Relaxed point defects in LaY3O6 (Ia-3)

Each is one defect in a periodic cell, named by the atoms that it adds and removes. Nearby atoms may have rearranged, and its site needn't be the most stable one. Unless it was free, the lattice is the bulk crystal's, which may come from another functional.

One interstitial C atom (CLa8O48Y24), loosely relaxed in r2SCAN:
81
Lattice="0 0 -10.8015 0 10.8015 0 10.8015 0 0" pbc="T T T"
Y 8.109 2.393 -10.798
Y 2.731 3.055 -10.758
La 10.793 5.449 -10.757
Y 8.103 7.839 -10.782
La 0.01 -0.001 -10.747
O 3.834 1.442 -9.656
O 7.017 4.011 -9.682
O 1.563 6.866 -9.692
O 9.233 9.384 -9.661
O 9.692 1.615 -9.381
O 1.112 3.837 -9.396
O 6.544 7.003 -9.387
O 4.295 9.23 -9.411
O 6.811 1.149 -9.252
O 4.014 4.301 -9.248
O 9.383 6.559 -9.197
O 1.435 9.66 -9.199
Y 5.392 2.71 -8.415
Y 0.007 8.102 -8.371
Y 3.033 0.006 -8.098
Y 7.809 5.416 -8.082
Y 2.449 5.477 -8.149
Y 8.366 10.788 -8.131
Y 5.415 8.125 -7.795
Y 0.032 2.714 -7.741
O 1.441 1.101 -7.028
O 4.016 6.569 -6.984
O 6.802 9.687 -6.962
O 9.393 4.278 -6.933
O 4.296 1.593 -6.811
O 6.501 3.852 -6.846
O 1.125 6.948 -6.784
O 9.661 9.226 -6.814
O 1.784 4.076 -6.684
O 9.114 1.38 -6.624
O 6.99 6.834 -6.534
O 3.811 9.381 -6.54
Y 8.031 2.935 -5.489
La 10.737 0.068 -5.45
Y 2.638 2.483 -5.425
La 0.15 5.249 -5.361
La 5.42 5.432 -5.399
Y 2.694 7.802 -5.397
Y 8.116 8.4 -5.4
La 5.338 10.783 -5.365
C 0.419 2.766 -4.562
O 6.922 1.401 -4.29
O 3.891 4.006 -4.274
O 9.254 6.726 -4.273
O 1.566 9.414 -4.294
O 9.842 2.998 -4.138
O 4.278 7 -3.98
O 6.539 9.212 -3.977
O 3.903 1.169 -3.807
O 0.936 1.516 -3.844
O 6.938 4.257 -3.849
O 1.437 6.543 -3.807
O 9.375 9.656 -3.839
Y 5.403 2.711 -3.036
Y 0.005 8.108 -3.037
Y 7.816 0.027 -2.702
Y 3.023 5.391 -2.701
Y 2.364 10.785 -2.684
Y 8.355 5.511 -2.644
Y 5.38 8.135 -2.393
Y 0.08 2.739 -2.152
O 6.81 6.576 -1.597
O 3.964 9.698 -1.604
O 9.382 1.11 -1.499
O 1.468 4.342 -1.464
O 6.54 1.601 -1.438
O 4.305 3.834 -1.422
O 9.649 7.024 -1.409
O 1.121 9.228 -1.422
O 9.228 4.027 -1.202
O 1.619 1.426 -1.065
O 3.83 6.833 -1.124
O 6.98 9.417 -1.128
La 5.385 0.043 -0.03
La 5.422 5.418 0.001
Y 2.7 8.428 -0.006

One interstitial C atom (CLa8O48Y24, charge +1, atomic moments summing to 0.6 μB), loosely relaxed in r2SCAN:
81
Lattice="0 0 -10.8015 0 10.8015 0 10.8015 0 0" pbc="T T T"
Y 8.076 2.379 -10.773
Y 2.734 3.043 -10.783
La 0.006 5.452 -10.779
Y 8.097 7.829 -10.777
Y 2.706 8.424 -10.798
La -0.001 10.762 -10.735
O 3.822 1.434 -9.662
O 7.002 4 -9.668
O 1.561 6.865 -9.695
O 9.219 9.376 -9.644
O 9.687 1.603 -9.378
O 1.11 3.823 -9.436
O 6.541 6.994 -9.384
O 4.282 9.232 -9.395
O 4.009 4.29 -9.262
O 6.812 1.143 -9.231
O 9.388 6.537 -9.203
O 1.424 9.67 -9.176
Y 5.39 2.711 -8.419
Y 0.003 8.091 -8.387
Y 2.471 5.481 -8.167
Y 3.026 0.01 -8.093
Y 7.804 5.412 -8.087
Y 8.373 10.793 -8.109
Y 0.036 2.718 -7.777
Y 5.418 8.124 -7.794
O 1.438 1.138 -6.969
O 4.023 6.566 -6.974
O 6.808 9.685 -6.953
O 9.398 4.264 -6.935
O 4.29 1.6 -6.815
O 6.51 3.83 -6.833
O 1.143 6.979 -6.799
O 9.658 9.2 -6.81
O 1.77 4.082 -6.718
O 9.171 1.371 -6.579
O 6.995 6.83 -6.534
O 3.813 9.39 -6.535
Y 2.703 2.501 -5.472
Y 8.036 2.94 -5.489
La 10.767 10.76 -5.478
La 0.134 5.337 -5.426
La 5.436 5.431 -5.39
Y 2.72 7.803 -5.396
Y 8.099 8.396 -5.389
La 5.349 10.788 -5.369
C 0.38 2.829 -4.58
O 6.937 1.401 -4.286
O 3.87 4.015 -4.281
O 9.254 6.733 -4.277
O 1.584 9.429 -4.277
O 9.911 3.14 -4.108
O 4.287 6.998 -3.975
O 6.536 9.217 -3.969
O 0.892 1.678 -3.925
O 3.889 1.178 -3.82
O 6.953 4.247 -3.849
O 1.437 6.541 -3.822
O 9.39 9.658 -3.834
Y 5.406 2.708 -3.036
Y 0.008 8.098 -3.02
Y 7.801 0.006 -2.701
Y 3.026 5.405 -2.694
Y 2.393 10.772 -2.667
Y 8.362 5.509 -2.647
Y 5.388 8.128 -2.385
Y -0.001 2.684 -2.057
O 6.815 6.566 -1.598
O 3.967 9.7 -1.6
O 9.361 1.092 -1.476
O 1.442 4.302 -1.526
O 6.524 1.59 -1.434
O 4.301 3.838 -1.435
O 9.649 7.022 -1.409
O 1.131 9.22 -1.413
O 9.206 4.01 -1.185
O 1.589 1.407 -1.1
O 3.829 6.834 -1.118
O 6.976 9.405 -1.122
La 5.392 0.027 -0.007
La 5.422 5.41 -0.003

One interstitial C atom (CLa8O48Y24, charge +3, atomic moments summing to 0.5 μB), loosely relaxed in r2SCAN:
81
Lattice="0 0 -10.8015 0 10.8015 0 10.8015 0 0" pbc="T T T"
Y 8.054 2.353 -10.776
Y 2.749 3.02 -10.774
Y 8.097 7.808 -10.774
La 0.005 10.719 -10.779
La 5.436 10.785 -10.796
La 0 5.413 -10.724
O 3.839 1.415 -9.692
O 6.984 3.967 -9.694
O 1.59 6.837 -9.724
O 9.229 9.369 -9.634
O 9.694 1.565 -9.392
O 6.542 6.962 -9.399
O 4.302 9.214 -9.391
O 4.023 4.288 -9.315
O 6.848 1.111 -9.218
O 1.181 3.864 -9.232
O 9.402 6.516 -9.168
O 1.437 9.677 -9.209
Y 0.034 8.1 -8.469
Y 5.398 2.699 -8.446
Y 2.584 5.509 -8.225
Y 7.763 5.391 -8.13
Y 3.055 10.782 -8.121
Y 8.392 10.773 -8.097
Y 10.748 2.635 -7.827
Y 5.449 8.108 -7.812
O 1.494 1.192 -6.952
O 9.36 4.231 -6.974
O 4.062 6.579 -6.998
O 4.399 1.485 -6.86
O 1.222 6.983 -6.896
O 6.85 9.66 -6.945
O 6.511 3.794 -6.843
O 9.715 9.09 -6.796
O 9.28 1.343 -6.504
O 7.036 6.798 -6.525
O 3.819 9.37 -6.538
O 0.882 3.517 -5.61
La 10.607 5.762 -5.632
Y 2.965 2.411 -5.54
Y 7.987 2.919 -5.516
La 0.068 10.61 -5.534
La 5.415 5.398 -5.413
Y 2.756 7.772 -5.408
Y 8.064 8.416 -5.383
La 5.379 10.713 -5.362
C 0.28 2.945 -4.636
O 6.948 1.379 -4.292
O 3.887 3.969 -4.247
O 9.181 6.809 -4.209
O 1.634 9.402 -4.241
O 0.82 1.905 -4.081
O 10.001 3.456 -4.126
O 4.263 6.959 -3.981
O 6.552 9.197 -3.955
O 3.876 1.162 -3.872
O 6.993 4.21 -3.862
O 1.34 6.481 -3.914
O 9.451 9.684 -3.843
Y 5.427 2.691 -3.013
Y 0.023 8.092 -2.969
Y 2.983 5.379 -2.719
Y 7.81 10.78 -2.705
Y 8.363 5.487 -2.617
Y 2.477 10.701 -2.627
Y 5.409 8.079 -2.394
Y 10.774 2.664 -2.011
O 6.836 6.546 -1.591
O 4.021 9.657 -1.591
O 9.364 1.082 -1.496
O 1.413 4.263 -1.492
O 6.534 1.562 -1.431
O 4.271 3.802 -1.44
O 9.684 6.987 -1.372
O 1.181 9.198 -1.406
O 1.578 1.39 -1.17
O 9.212 3.977 -1.165
O 3.823 6.8 -1.161
O 7.002 9.373 -1.13
La 5.425 5.383 -0.054
Y 2.756 8.39 0.001

One interstitial Cl atom (ClLa8O48Y24, charge -1), loosely relaxed in r2SCAN:
81
Lattice="0 0 -10.8015 0 10.8015 0 10.8015 0 0" pbc="T T T"
La 5.341 5.433 -10.791
La 5.419 10.776 -10.776
O 6.908 3.929 -9.763
O 3.819 1.42 -9.686
O 1.591 6.865 -9.699
O 9.257 9.306 -9.719
O 9.248 6.234 -9.582
O 9.678 1.579 -9.421
O 1.126 3.826 -9.42
O 4.279 9.231 -9.374
O 6.506 6.93 -9.291
O 1.471 9.751 -9.299
O 6.828 1.124 -9.238
O 3.961 4.263 -9.23
Y 5.381 2.681 -8.458
Y 0.112 8.192 -8.468
Y 7.765 5.266 -8.217
Y 3.007 0.029 -8.102
Y 8.483 0.005 -8.107
Y 2.368 5.424 -8.119
Y 0.008 2.703 -7.826
Y 5.399 8.105 -7.718
O 1.44 1.178 -6.974
O 9.36 4.162 -7.025
O 3.946 6.532 -7.031
Cl 9.135 7.059 -7.035
O 10.011 9.604 -7.003
O 6.515 3.82 -6.879
O 1.23 7.016 -6.855
O 6.91 9.708 -6.934
O 4.268 1.615 -6.832
O 9.178 1.451 -6.529
O 1.562 4.016 -6.542
O 3.825 9.42 -6.526
O 6.586 7.001 -6.179
La 5.41 0.059 -5.43
La 10.77 0.094 -5.361
Y 2.68 2.416 -5.412
Y 8.084 3.03 -5.429
La 5.293 5.354 -5.438
La 10.751 5.451 -5.45
Y 2.69 7.822 -5.405
Y 7.981 8.457 -5.252
O 6.971 1.444 -4.265
O 1.572 9.414 -4.277
O 3.76 3.964 -4.223
O 9.178 6.849 -4.157
O 1.171 1.638 -3.968
O 9.656 3.837 -4.019
O 4.216 6.975 -3.966
O 6.435 9.308 -3.916
O 3.993 1.138 -3.832
O 6.782 4.276 -3.831
O 1.381 6.54 -3.839
O 9.329 9.696 -3.809
Y 5.386 2.717 -3
Y 10.773 8.116 -3.032
Y 2.396 0.014 -2.718
Y 7.742 0.023 -2.681
Y 2.985 5.413 -2.72
Y 8.374 5.396 -2.705
Y 10.789 2.719 -2.42
Y 5.36 8.099 -2.389
O 9.368 1.138 -1.612
O 1.438 4.223 -1.64
O 6.78 6.526 -1.576
O 3.975 9.69 -1.58
O 9.674 7.021 -1.451
O 6.512 1.579 -1.419
O 4.265 3.832 -1.404
O 1.131 9.23 -1.442
O 9.227 3.967 -1.176
O 1.568 1.407 -1.14
O 3.783 6.836 -1.134
O 6.964 9.374 -1.122
La 0.046 5.429 -0.106
La 10.778 10.794 -0.054
Y 8.103 2.39 -0.035
Y 2.685 2.998 -0.015
Y 8.102 7.72 -0.009
Y 2.712 8.462 -0.018

One interstitial Cl atom (ClLa8O48Y24, atomic moments summing to 0.9 μB), loosely relaxed in r2SCAN:
81
Lattice="0 0 -10.8015 0 10.8015 0 10.8015 0 0" pbc="T T T"
La 0.008 5.448 -10.795
La 0.01 10.79 -10.774
Y 8.065 2.366 -10.73
O 3.855 1.428 -9.712
O 1.571 6.864 -9.696
O 6.979 3.997 -9.643
O 9.226 9.387 -9.647
O 1.121 3.843 -9.42
O 6.547 6.967 -9.401
O 4.302 9.194 -9.425
O 9.707 1.582 -9.328
O 6.847 1.111 -9.237
O 4.01 4.276 -9.237
O 9.387 6.542 -9.21
O 1.438 9.664 -9.209
Y 5.471 2.713 -8.476
Y 0.006 8.09 -8.407
Y 2.448 5.477 -8.162
Y 3.081 10.764 -8.156
Y 8.418 0.008 -8.073
Y 7.822 5.395 -8.092
Y 0.07 2.716 -7.786
Y 5.438 8.097 -7.817
O 1.57 1.172 -7.027
O 4.037 6.536 -6.991
O 6.831 9.666 -6.963
O 4.505 1.449 -6.948
O 9.413 4.246 -6.942
O 6.512 3.824 -6.793
O 1.117 6.967 -6.809
O 9.692 9.225 -6.823
O 1.743 4.061 -6.702
O 7.037 6.834 -6.571
O 3.83 9.346 -6.567
O 9.266 1.394 -6.49
Y 3.094 2.557 -5.763
La 0.089 10.736 -5.499
Y 8.09 2.981 -5.363
La 0.056 5.313 -5.353
La 5.496 5.492 -5.358
Y 2.714 7.756 -5.42
Y 8.14 8.401 -5.405
La 5.375 10.699 -5.354
Cl 1.01 2.622 -4.424
O 6.937 1.387 -4.26
O 3.92 4.037 -4.347
O 9.256 6.778 -4.304
O 1.646 9.36 -4.3
O 3.837 1.184 -3.961
O 4.27 6.998 -3.97
O 6.548 9.173 -3.973
O 9.367 9.596 -3.862
O 9.487 3.856 -3.843
O 6.77 4.274 -3.777
O 1.428 6.514 -3.826
O 0.133 0.742 -3.273
Y 5.37 2.698 -3.034
Y 0.008 8.092 -3.031
Y 3.004 5.367 -2.719
Y 8.391 5.42 -2.689
Y 2.347 10.78 -2.679
Y 7.834 10.797 -2.707
Y 5.392 8.101 -2.379
Y 10.609 2.727 -2.159
O 1.384 4.293 -1.551
O 6.8 6.561 -1.573
O 3.97 9.696 -1.614
O 4.253 3.83 -1.452
O 9.241 1.11 -1.361
O 6.479 1.598 -1.422
O 9.66 7.008 -1.429
O 1.14 9.206 -1.417
O 1.594 1.441 -1.081
O 3.807 6.804 -1.139
O 6.991 9.394 -1.149
O 9.156 4.017 -1.023
La 5.414 0.005 -0.031
Y 2.7 3.03 -0.005
La 5.417 5.398 -0.025
Y 8.102 7.809 0.001
Y 2.709 8.409 -0.022

One interstitial Cl atom (ClLa16O96Y48, charge +1), relaxed in r2SCAN:
161
Lattice="-10.8015 -10.8015 0 -10.8015 0 -10.8015 0 -10.8015 -10.8015" pbc="T T T"
O -12.426 -12.231 -20.448
O -15.094 -14.631 -20.184
O -17.624 -17.323 -20.018
Y -13.833 -16.212 -18.894
Y -13.233 -10.802 -18.901
Cl -9.778 -10.84 -18.932
Y -16.221 -13.499 -18.596
Y -10.9 -8.008 -18.63
O -17.626 -15.072 -17.777
O -14.815 -11.927 -17.782
O -17.266 -20.004 -17.588
O -15.067 -17.77 -17.613
O -11.997 -12.434 -17.569
O -9.466 -9.473 -17.65
O -12.401 -9.376 -17.353
O -20.023 -17.589 -17.315
O -14.637 -14.788 -17.333
Y -13.5 -18.587 -16.195
La -16.207 -16.193 -16.201
Y -18.909 -13.805 -16.205
Y -13.542 -13.217 -16.184
La -10.799 -5.393 -16.189
La -10.898 -10.797 -16.115
La -5.36 -10.817 -16.105
Y -8.088 -8.368 -16.139
O -14.611 -20.181 -15.052
O -17.78 -17.608 -15.057
O -12.389 -14.793 -15.067
O -9.245 -12.201 -15.099
O -14.622 -9.383 -15.083
O -11.934 -17.785 -14.78
O -17.333 -14.62 -14.789
O -15.093 -12.371 -14.78
O -9.676 -9.22 -14.77
O -11.938 -6.989 -14.788
O -14.791 -17.327 -14.617
O -20.186 -15.072 -14.613
O -9.384 -15.067 -14.618
O -12.237 -11.941 -14.589
O -6.822 -9.654 -14.604
Y -16.197 -18.889 -13.791
Y -10.807 -13.514 -13.806
Y -18.595 -16.201 -13.5
Y -13.2 -16.201 -13.498
Y -13.821 -10.793 -13.509
Y -8.422 -10.803 -13.493
Y -3.022 -10.808 -13.491
Y -13.2 -5.402 -13.502
Y -10.806 -18.886 -13.193
Y -16.197 -13.511 -13.206
Y -5.412 -13.512 -13.181
Y -10.809 -8.1 -13.184
O -12.246 -20.453 -12.418
O -9.384 -17.336 -12.38
O -14.792 -15.075 -12.381
O -17.623 -11.946 -12.39
O -6.821 -11.932 -12.393
O -12.223 -9.675 -12.39
O -9.384 -6.535 -12.392
O -11.935 -14.617 -12.218
O -20.474 -12.387 -12.239
O -9.679 -12.382 -12.227
O -15.061 -9.204 -12.236
O -4.293 -9.229 -12.215
O -6.533 -6.98 -12.211
O -11.939 -3.813 -12.216
O -12.388 -17.608 -11.93
O -17.779 -14.792 -11.942
O -6.993 -14.786 -11.93
O -14.614 -12.219 -11.943
O -3.822 -12.219 -11.919
O -9.227 -9.39 -11.924
O -12.388 -6.818 -11.936
Y -18.891 -13.234 -10.86
La -16.17 -10.786 -10.882
Y -8.113 -18.594 -10.798
La -10.801 -16.185 -10.809
La -5.419 -16.2 -10.805
Y -13.502 -13.813 -10.803
Y -8.113 -13.189 -10.8
La -10.812 -10.805 -10.801
La -5.418 -10.803 -10.794
Y -13.491 -8.407 -10.809
Y -2.739 -8.381 -10.811
Y -8.108 -7.798 -10.796
La -10.796 -5.412 -10.818
La -5.407 -5.408 -10.799
Y -13.531 -3.027 -10.807
O -9.229 -14.777 -9.672
O -12.397 -12.22 -9.67
O -17.701 -9.351 -9.694
O -6.997 -9.387 -9.667
O -14.623 -6.821 -9.677
O -3.837 -6.81 -9.666
O -9.217 -4.027 -9.691
O -9.682 -17.768 -9.382
O -15.075 -14.624 -9.387
O -17.301 -12.369 -9.39
O -6.546 -12.385 -9.387
O -11.942 -9.22 -9.385
O -1.189 -9.176 -9.434
O -9.684 -6.994 -9.387
O -9.54 -1.379 -9.393
O -12.226 -15.078 -9.223
O -9.399 -11.928 -9.223
O -14.8 -9.684 -9.229
O -4.013 -9.67 -9.214
O -6.824 -6.53 -9.221
O -12.254 -4.318 -9.235
Y -10.811 -13.5 -8.408
Y -5.42 -8.102 -8.402
Y -16.15 -8.047 -8.431
Y -10.928 -2.816 -8.365
Y -8.417 -16.189 -8.095
Y -18.122 -10.77 -8.075
Y -13.202 -10.8 -8.099
Y -7.809 -10.8 -8.098
Y -8.416 -5.414 -8.104
Y -3.029 -5.391 -8.105
Y -10.81 -8.101 -7.79
Y -5.361 -2.74 -7.769
O -14.802 -11.914 -6.969
O -9.4 -9.675 -6.974
O -12.223 -6.52 -6.974
O -1.445 -6.496 -6.974
O -6.824 -4.272 -6.982
O -9.684 -14.611 -6.813
O -11.942 -12.38 -6.812
O -6.546 -9.217 -6.81
O -4.287 -6.973 -6.816
O -9.686 -3.835 -6.817
O -6.996 -12.215 -6.531
O -12.397 -9.379 -6.528
O -9.228 -6.825 -6.525
O -3.826 -3.977 -6.525
O -6.904 -1.434 -6.49
Y -13.49 -13.197 -5.393
La -10.814 -10.796 -5.394
La -5.419 -10.8 -5.402
Y -8.112 -8.412 -5.397
Y -2.722 -7.78 -5.397
La -10.799 -5.417 -5.385
La -5.417 -5.403 -5.396
Y -8.111 -3.01 -5.401
O -9.227 -12.212 -4.277
O -6.991 -6.815 -4.27
O -1.587 -3.985 -4.267
O -9.678 -9.219 -3.969
O -6.537 -3.813 -3.983
O -4.255 -1.6 -3.961
O -12.223 -11.928 -3.804
O -6.823 -9.669 -3.804
O -3.992 -6.523 -3.822
Y -10.808 -13.506 -3.019
Y -5.41 -8.091 -3.018
Y -8.422 -10.8 -2.703
Y -7.797 -5.401 -2.7
O -3.995 -4.281 -1.58
O -6.54 -6.99 -1.416
O -9.251 -9.407 -1.094
La -0.121 -0.016 -0.106

One interstitial Mg atom (La8MgO48Y24, charge +2), relaxed in r2SCAN:
81
Lattice="0 0 -10.8015 0 10.8015 0 10.8015 0 0" pbc="T T T"
La 5.391 5.454 -10.793
La 10.794 5.394 -10.748
O 3.827 1.438 -9.686
O 6.958 4.001 -9.718
O 1.602 6.818 -9.647
O 9.024 9.364 -9.547
O 9.65 1.602 -9.385
O 1.139 3.817 -9.366
O 6.654 7.174 -9.363
O 4.207 9.226 -9.409
O 6.794 1.197 -9.225
O 3.987 4.308 -9.238
O 1.398 9.717 -9.244
O 9.361 6.656 -9.028
Y 5.354 2.723 -8.426
Y 0.189 8.093 -8.372
Y 2.999 0.041 -8.123
Y 8.373 0.192 -8.109
Y 7.829 5.211 -8.092
Y 2.4 5.359 -8.078
Mg 8.1 8.102 -8.1
Y 0.047 2.677 -7.775
Y 5.209 8.108 -7.83
O 6.839 9.547 -7.179
O 1.413 1.091 -6.961
O 9.408 4.205 -6.977
O 4.001 6.484 -6.957
O 4.261 1.583 -6.836
O 6.552 3.8 -6.817
O 1.191 6.976 -6.793
O 9.546 9.026 -6.839
O 7.176 6.839 -6.654
O 3.799 9.384 -6.554
O 9.245 1.4 -6.483
O 1.573 3.962 -6.515
La 5.409 0.007 -5.455
Y 2.702 2.373 -5.388
Y 8.122 2.999 -5.359
La 5.455 5.409 -5.391
La 10.8 5.4 -5.401
Y 2.721 7.775 -5.356
La 0.008 10.745 -5.407
Y 8.11 8.372 -5.209
O 6.963 1.412 -4.307
O 3.855 3.989 -4.295
O 1.585 9.365 -4.26
O 9.226 6.794 -4.204
O 1.104 1.544 -3.988
O 9.688 3.826 -3.963
O 4.305 6.964 -3.988
O 6.485 9.243 -4.001
O 3.988 1.105 -3.855
O 6.838 4.26 -3.816
O 1.437 6.514 -3.828
O 9.384 9.649 -3.797
Y 5.388 2.701 -3.027
Y 0.041 8.079 -2.999
Y 2.375 0.013 -2.7
Y 7.774 0.045 -2.722
Y 3.026 5.389 -2.699
Y 8.428 5.354 -2.677
Y 0.012 2.698 -2.374
Y 5.359 8.123 -2.401
O 9.364 1.14 -1.584
O 6.817 6.552 -1.602
O 3.964 9.688 -1.572
O 1.412 4.295 -1.546
O 6.514 1.574 -1.437
O 4.295 3.855 -1.413
O 9.717 6.958 -1.4
O 1.094 9.239 -1.413
O 6.976 9.406 -1.196
O 1.544 1.411 -1.104
O 9.24 3.988 -1.093
O 3.816 6.838 -1.14
Y 8.095 7.827 -0.189
La 5.403 0 0.001
Y 8.08 2.401 -0.041
Y 2.699 3.026 -0.012
Y 2.678 8.428 -0.045
La 10.745 10.793 -0.008

One interstitial Mg atom (La8MgO48Y24), loosely relaxed in r2SCAN:
81
Lattice="0 0 -10.8015 0 10.8015 0 10.8015 0 0" pbc="T T T"
La 5.445 5.497 -10.786
La 10.777 5.358 -10.733
O 3.811 1.456 -9.656
O 6.96 4 -9.701
O 1.601 6.799 -9.645
O 8.99 9.358 -9.488
O 9.611 1.61 -9.377
O 1.169 3.809 -9.354
O 6.629 7.181 -9.353
O 4.196 9.238 -9.387
O 6.769 1.193 -9.214
O 4.009 4.329 -9.232
O 1.393 9.678 -9.229
O 9.37 6.644 -9.023
Y 5.356 2.728 -8.42
Y 0.181 8.082 -8.367
Mg 8.079 8.093 -8.156
Y 2.984 0.034 -8.126
Y 8.361 0.192 -8.115
Y 7.837 5.215 -8.09
Y 2.411 5.365 -8.076
Y 0.041 2.676 -7.793
Y 5.203 8.111 -7.819
O 6.834 9.54 -7.161
O 1.431 1.125 -6.983
O 9.418 4.217 -6.975
O 4.005 6.479 -6.935
O 9.548 9.002 -6.863
O 4.268 1.588 -6.824
O 6.556 3.803 -6.805
O 1.202 6.978 -6.786
O 7.155 6.835 -6.669
O 9.261 1.407 -6.504
O 1.58 3.978 -6.51
O 3.79 9.391 -6.527
La 0.03 10.731 -5.462
La 5.436 0.02 -5.424
Y 2.704 2.383 -5.385
La 0.005 5.431 -5.368
La 5.465 5.415 -5.365
Y 8.136 2.978 -5.346
Y 2.691 7.783 -5.318
Y 8.096 8.382 -5.246
O 6.991 1.39 -4.3
O 3.864 3.99 -4.286
O 1.563 9.379 -4.258
O 9.201 6.815 -4.213
O 1.108 1.553 -4.019
O 9.698 3.835 -3.97
O 4.282 6.954 -3.982
O 6.477 9.218 -3.996
O 9.361 9.717 -3.991
O 3.999 1.117 -3.854
O 6.844 4.232 -3.82
O 1.424 6.51 -3.807
Y 5.421 2.675 -3.009
Y 10.696 8.195 -2.91
Y 2.378 0.008 -2.704
Y 3.017 5.395 -2.686
Y 8.443 5.353 -2.674
Y 7.866 10.712 -2.617
Y 0.027 2.697 -2.38
Y 5.351 8.13 -2.388
O 9.372 1.237 -1.597
O 6.838 6.561 -1.64
O 3.954 9.698 -1.577
O 1.427 4.289 -1.529
O 6.525 1.56 -1.418
O 4.322 3.852 -1.406
O 9.755 6.784 -1.429
O 1.205 9.236 -1.423
O 1.575 1.427 -1.163
O 6.78 9.385 -1.154
O 9.228 3.978 -1.084
O 3.831 6.83 -1.125
Y 8.209 7.944 -0.328
La 10.675 10.715 -0.086
La 5.366 0.014 -0.005
Y 8.084 2.399 -0.042
Y 2.703 3.018 -0.022
Y 2.681 8.423 -0.035

One interstitial Mg atom (La8MgO48Y24, charge +1, atomic moments summing to 0.5 μB), relaxed in r2SCAN:
81
Lattice="0 0 -10.8015 0 10.8015 0 10.8015 0 0" pbc="T T T"
La 10.78 5.389 -10.762
La 5.381 5.46 -10.772
O 3.827 1.429 -9.693
O 6.948 3.998 -9.712
O 1.607 6.814 -9.66
O 9.039 9.364 -9.529
O 9.644 1.599 -9.393
O 1.134 3.815 -9.372
O 6.652 7.192 -9.354
O 4.201 9.222 -9.414
O 1.393 9.719 -9.251
O 6.786 1.191 -9.225
O 3.977 4.294 -9.229
O 9.364 6.657 -9.043
Y 5.355 2.727 -8.416
Y 0.187 8.093 -8.375
Y 2.991 0.04 -8.128
Y 8.362 0.187 -8.108
Y 7.84 5.203 -8.094
Y 2.411 5.363 -8.073
Mg 8.112 8.102 -8.065
Y 0.048 2.67 -7.781
Y 5.215 8.112 -7.835
O 6.83 9.552 -7.172
O 1.398 1.074 -6.961
O 9.424 4.2 -6.987
O 4.014 6.499 -6.957
O 4.24 1.593 -6.846
O 6.568 3.806 -6.814
O 1.202 6.968 -6.808
O 9.546 8.998 -6.828
O 7.206 6.84 -6.705
O 3.796 9.394 -6.56
O 9.241 1.394 -6.49
O 1.582 3.951 -6.533
La 5.415 0.03 -5.467
Y 2.699 2.382 -5.382
Y 8.12 2.997 -5.359
La 0.018 5.394 -5.404
Y 2.718 7.777 -5.364
La 10.774 10.721 -5.405
La 5.523 5.484 -5.328
Y 8.035 8.292 -5.125
O 6.964 1.42 -4.314
O 3.851 3.991 -4.273
O 1.575 9.367 -4.268
O 9.349 6.801 -4.216
O 1.09 1.545 -3.992
O 9.684 3.836 -3.976
O 4.231 6.975 -3.974
O 6.464 9.36 -3.979
O 3.975 1.112 -3.864
O 6.839 4.197 -3.8
O 1.442 6.505 -3.83
O 9.367 9.635 -3.774
Y 5.377 2.703 -3.023
Y 0.049 8.072 -3.005
Y 2.381 0.006 -2.708
Y 7.766 0.051 -2.726
Y 3.023 5.391 -2.702
Y 8.382 5.419 -2.732
Y 10.797 2.713 -2.387
Y 5.432 8.069 -2.45
O 9.363 1.16 -1.581
O 3.979 9.677 -1.591
O 1.406 4.29 -1.548
O 6.829 6.521 -1.499
O 6.506 1.57 -1.431
O 4.291 3.85 -1.397
O 9.72 6.972 -1.4
O 1.111 9.243 -1.415
O 6.997 9.399 -1.191
O 1.543 1.41 -1.11
O 9.219 4.006 -1.109
O 3.83 6.831 -1.142
Y 8.102 7.824 -0.165
Y 8.072 2.417 -0.052
Y 2.694 8.422 -0.065
Y 2.697 3.02 -0.013
La 5.4 10.782 -0.015
La 10.744 10.789 -0.023

One interstitial Fe atom (FeLa8O48Y24, charge +2, atomic moments summing to 3.9 μB), loosely relaxed in r2SCAN:
81
Lattice="0 0 -10.8015 0 10.8015 0 10.8015 0 0" pbc="T T T"
La 0.004 5.385 -10.766
La 5.39 5.448 -10.799
O 3.83 1.439 -9.684
O 6.965 4.01 -9.708
O 1.611 6.813 -9.655
O 9.088 9.366 -9.582
O 9.653 1.594 -9.385
O 1.141 3.812 -9.37
O 4.22 9.226 -9.406
O 6.662 7.178 -9.34
O 6.798 1.179 -9.227
O 3.992 4.303 -9.233
O 1.415 9.719 -9.25
O 9.386 6.646 -9.074
Y 5.367 2.718 -8.42
Y 0.206 8.092 -8.394
Y 3.003 0.046 -8.121
Y 8.376 0.152 -8.115
Y 7.827 5.248 -8.085
Y 2.397 5.354 -8.081
Fe 8.101 8.101 -8.101
Y 0.033 2.681 -7.782
Y 5.194 8.11 -7.808
O 6.816 9.556 -7.128
O 1.408 1.096 -6.966
O 9.405 4.221 -6.975
O 3.985 6.483 -6.951
O 9.54 9.023 -6.863
O 4.26 1.587 -6.831
O 6.549 3.806 -6.817
O 1.18 6.975 -6.795
O 7.113 6.836 -6.62
O 9.237 1.391 -6.493
O 1.57 3.961 -6.517
O 3.791 9.389 -6.545
La 5.399 0.017 -5.433
Y 2.698 2.377 -5.389
Y 8.115 2.999 -5.369
La 0.001 5.396 -5.392
La 5.434 5.392 -5.384
Y 2.711 7.774 -5.354
La 0.007 10.752 -5.403
Y 8.085 8.378 -5.22
O 6.963 1.416 -4.298
O 3.84 3.985 -4.285
O 1.58 9.368 -4.265
O 9.215 6.795 -4.223
O 1.099 1.542 -3.995
O 9.683 3.818 -3.968
O 4.3 6.969 -3.982
O 6.481 9.25 -3.983
O 3.98 1.11 -3.846
O 6.833 4.258 -3.814
O 1.435 6.518 -3.822
O 9.379 9.655 -3.808
Y 5.388 2.7 -3.023
Y 0.032 8.084 -3.011
Y 2.373 0.01 -2.702
Y 7.776 0.043 -2.714
Y 3.026 5.391 -2.697
Y 8.426 5.357 -2.686
Y 0.012 2.699 -2.378
Y 5.369 8.117 -2.39
O 9.37 1.142 -1.585
O 1.419 4.289 -1.554
O 6.823 6.546 -1.59
O 3.965 9.683 -1.578
O 6.518 1.582 -1.432
O 4.301 3.857 -1.407
O 9.722 6.951 -1.417
O 1.099 9.233 -1.419
O 6.987 9.407 -1.177
O 1.559 1.416 -1.115
O 9.241 3.985 -1.102
O 3.819 6.835 -1.135
Y 8.118 7.824 -0.18
La 5.399 0.005 -0.007
La 10.768 0.006 -0.016
Y 8.086 2.402 -0.031
Y 2.704 3.025 -0.011
Y 2.688 8.429 -0.046
